Relaxed structures from a DFT study of the aqueous cleavage of the Ga-As bond of Ga(OH)2(H2O)-AsH2 (a cluster model of GaAs) by acid hydrolysis with H3O⁺; no further explicit waters, hydrolysis

They can include metastable forms and fragments. Learned potentials proposed many of the starting structures.

The reactants' complex (1 As, 1 Ga, 9 H and 4 O atoms, charge +1, singlet), relaxed in B3LYP-D4 in a continuum of water:
15
pbc="F F F"
O -0.767 -0.85 0.744
Ga -0.618 0.808 -0.412
O 1.308 0.444 -0.872
O -1.335 0.182 -1.981
As -0.929 2.891 0.756
O 1.482 -2.104 -0.05
H -0.778 -0.664 1.699
H 1.948 1.045 -0.453
H -0.014 -1.482 0.581
H -2.234 0.514 -2.119
H -2.445 2.713 0.736
H -0.788 2.197 2.108
H 1.434 -2.828 -0.695
H 1.587 -0.486 -0.644
H 2.148 -2.378 0.602

The products' complex (1 As, 1 Ga, 9 H and 4 O atoms, charge +1, singlet), relaxed in B3LYP-D4 in a continuum of water:
15
pbc="F F F"
O -0.73 0.54 1.986
Ga 0.816 0.655 1.061
O 0.436 1.57 -0.645
O 1.033 -1.19 0.442
As -1.699 -1.454 -1.349
O 2.423 1.359 1.485
H -0.916 1.343 2.496
H -0.249 1.156 -1.205
H 0.277 -1.483 -0.14
H 1.858 -1.388 -0.037
H -2.052 -0.113 -1.974
H -2.013 -2.263 -2.595
H -3.06 -1.658 -0.707
H 1.202 1.753 -1.22
H 2.675 1.173 2.402

An intermediate (1 As, 1 Ga, 9 H and 4 O atoms, charge +1, singlet), relaxed in B3LYP-D4 in a continuum of water:
15
pbc="F F F"
O -1.63 -1.474 1.319
Ga -0.581 -0.234 0.486
O 0.796 -1.237 -0.535
O -1.44 0.604 -0.911
As 0.735 1.243 1.945
O 0.086 -0.47 -2.905
H -1.227 -1.806 2.136
H 0.797 -2.2 -0.394
H 0.697 0.141 -3.346
H -1.523 1.561 -0.781
H -0.084 2.263 2.671
H 1.484 0.529 3.024
H 1.776 2.041 1.227
H -0.551 0.1 -2.407
H 0.665 -1.063 -1.528
